Relaxed crystal structures

Bi2O3 (Pnma), relaxed in r2SCAN+rVV10:
{"group": "Pnma", "cell": {"a": 9.69, "b": 3.483, "c": 9.471}, "sites": [["Bi", "4c", 0.0003, 0.25, 0.1775], ["Bi", "4c", 0.3369, 0.25, 0.9751], ["O", "4c", 0.0444, 0.25, 0.6068], ["O", "4c", 0.1808, 0.25, 0.3182], ["O", "4c", 0.4049, 0.25, 0.5751]]}

PbBiO2I (Pnma), relaxed in r2SCAN+rVV10:
{"group": "Pnma", "cell": {"a": 8.042, "b": 4.085, "c": 13.557}, "sites": [["Bi", "4c", 0.1256, 0.25, 0.0834], ["Pb", "4c", 0.6202, 0.25, 0.0911], ["O", "4c", 0.1077, 0.75, 0.0092], ["O", "4c", 0.6416, 0.75, 0.9961], ["I", "4c", 0.3703, 0.75, 0.2457]]}

Bi2O2S (Pnma), relaxed in r2SCAN+rVV10:
{"group": "Pnma", "cell": {"a": 23.848, "b": 3.828, "c": 3.853}, "sites": [["Bi", "4c", 0.0533, 0.25, 0.2361], ["Bi", "4c", 0.1967, 0.25, 0.3687], ["O", "4c", -0.0003, 0.75, 0.2471], ["O", "4c", 0.2503, 0.75, 0.3457], ["S", "4c", 0.1247, 0.75, 0.7937]]}

Bi2O3 (Pnma), relaxed in r2SCAN+rVV10:
{"group": "Pnma", "cell": {"a": 11.213, "b": 4.199, "c": 7.029}, "sites": [["Bi", "4c", 0.1034, 0.25, 0.1353], ["Bi", "4c", 0.1251, 0.25, 0.638], ["O", "4c", 0.0177, 0.75, 0.1171], ["O", "4c", 0.0543, 0.75, 0.6732], ["O", "4c", 0.2622, 0.75, 0.3724]]}

Bi2O3 (Pnma), relaxed in r2SCAN+rVV10:
{"group": "Pnma", "cell": {"a": 9.486, "b": 3.493, "c": 10.269}, "sites": [["Bi", "4c", 0.1771, 0.25, -0.0052], ["Bi", "4c", 0.47, 0.75, 0.152], ["O", "4c", 0.6064, 0.25, 0.045], ["O", "4c", 0.3151, 0.25, 0.1653], ["O", "4c", 0.0788, 0.75, 0.0817]]}

BiHgO2Cl (Pnma), relaxed in r2SCAN+rVV10:
{"group": "Pnma", "cell": {"a": 12.946, "b": 4.227, "c": 7.511}, "sites": [["Bi", "4c", 0.0888, 0.25, 0.1181], ["Hg", "4c", 0.0839, 0.25, 0.6095], ["O", "4c", 0.0249, 0.75, 0.095], ["O", "4c", 0.0018, 0.75, 0.6424], ["Cl", "4c", 0.2567, 0.75, 0.2863]]}

PbBiO2F (Pnma), relaxed in r2SCAN+rVV10:
{"group": "Pnma", "cell": {"a": 11.51, "b": 3.881, "c": 7.735}, "sites": [["Bi", "4c", 0.0987, 0.25, 0.1375], ["Pb", "4c", 0.1185, 0.25, 0.6038], ["O", "4c", 0.0036, 0.75, 0.1111], ["O", "4c", 1.0059, 0.75, 0.6365], ["F", "4c", 0.1935, 0.75, 0.3606]]}

PbBiOSF (Pnma), relaxed in r2SCAN+rVV10:
{"group": "Pnma", "cell": {"a": 7.966, "b": 3.822, "c": 12.699}, "sites": [["Bi", "4c", 0.091, 0.25, 0.1065], ["Pb", "4c", 0.6394, 0.25, 0.1155], ["O", "4c", 0.1225, 0.75, 0.9979], ["F", "4c", 0.6207, 0.75, 0.9977], ["S", "4c", 0.3997, 0.75, 0.2792]]}

BiHgO2I (Pnma), relaxed in r2SCAN+rVV10:
{"group": "Pnma", "cell": {"a": 14.697, "b": 4.269, "c": 7.529}, "sites": [["Bi", "4c", 0.0758, 0.25, 0.1198], ["Hg", "4c", 0.0781, 0.25, 0.6024], ["O", "4c", 0.0236, 0.75, 0.0932], ["O", "4c", 0.0035, 0.75, 0.6413], ["I", "4c", 0.2627, 0.75, 0.2759]]}

BiHgO2I (Pnma), relaxed in r2SCAN+rVV10:
{"group": "Pnma", "cell": {"a": 7.758, "b": 4.077, "c": 14.141}, "sites": [["Bi", "4c", 0.1118, 0.25, 0.0875], ["Hg", "4c", 0.6273, 0.25, 0.0729], ["O", "4c", 0.099, 0.75, 0.0199], ["O", "4c", 0.6444, 0.75, -0.0209], ["I", "4c", 0.7577, 0.75, 0.2106]]}

BiHgO2I (Pnma), relaxed in r2SCAN+rVV10:
{"group": "Pnma", "cell": {"a": 15.859, "b": 4.121, "c": 7.516}, "sites": [["Bi", "4c", 0.078, 0.25, 0.1098], ["Hg", "4c", 0.0691, 0.25, 0.6276], ["O", "4c", 0.0212, 0.75, 0.0949], ["O", "4c", 0.9846, 0.75, 0.6458], ["I", "4c", 0.1928, 0.75, 0.7379]]}

LaBiO2Te (Pnma), relaxed in r2SCAN+rVV10:
{"group": "Pnma", "cell": {"a": 8.077, "b": 4.06, "c": 12.79}, "sites": [["Bi", "4c", 0.1255, 0.25, 0.0903], ["La", "4c", 0.6241, 0.25, 0.0993], ["O", "4c", 0.1178, 0.75, 0.0011], ["O", "4c", 0.6314, 0.75, 1.0004], ["Te", "4c", 0.374, 0.75, 0.2491]]}

LaBiO2Te (Pnma), relaxed in r2SCAN:
{"group": "Pnma", "cell": {"a": 8.106, "b": 4.073, "c": 12.912}, "sites": [["Bi", "4c", 0.1258, 0.25, 0.0892], ["La", "4c", 0.6241, 0.25, 0.0986], ["O", "4c", 0.1178, 0.75, 0.0009], ["O", "4c", 0.6314, 0.75, 0.0007], ["Te", "4c", 0.374, 0.75, 0.2489]]}

LaBiO2Te (Cmcm), relaxed in r2SCAN+rVV10:
{"group": "Cmcm", "cell": {"a": 5.729, "b": 12.802, "c": 5.732}, "sites": [["Bi", "4c", 0, 0.0883, 0.25], ["La", "4c", 0, 0.3993, 0.25], ["O", "8e", 0.2421, 0, 0], ["Te", "4c", 0, 0.7467, 0.25]]}

LaBiO2Te (I4mm), relaxed in r2SCAN+rVV10:
{"group": "I4mm", "cell": {"a": 4.053, "c": 12.767}, "sites": [["Bi", "2a", 0, 0, 0.089], ["La", "2a", 0, 0, 0.4001], ["O", "4b", 0, 0.5, 0.0005], ["Te", "2a", 0, 0, 0.7487]]}
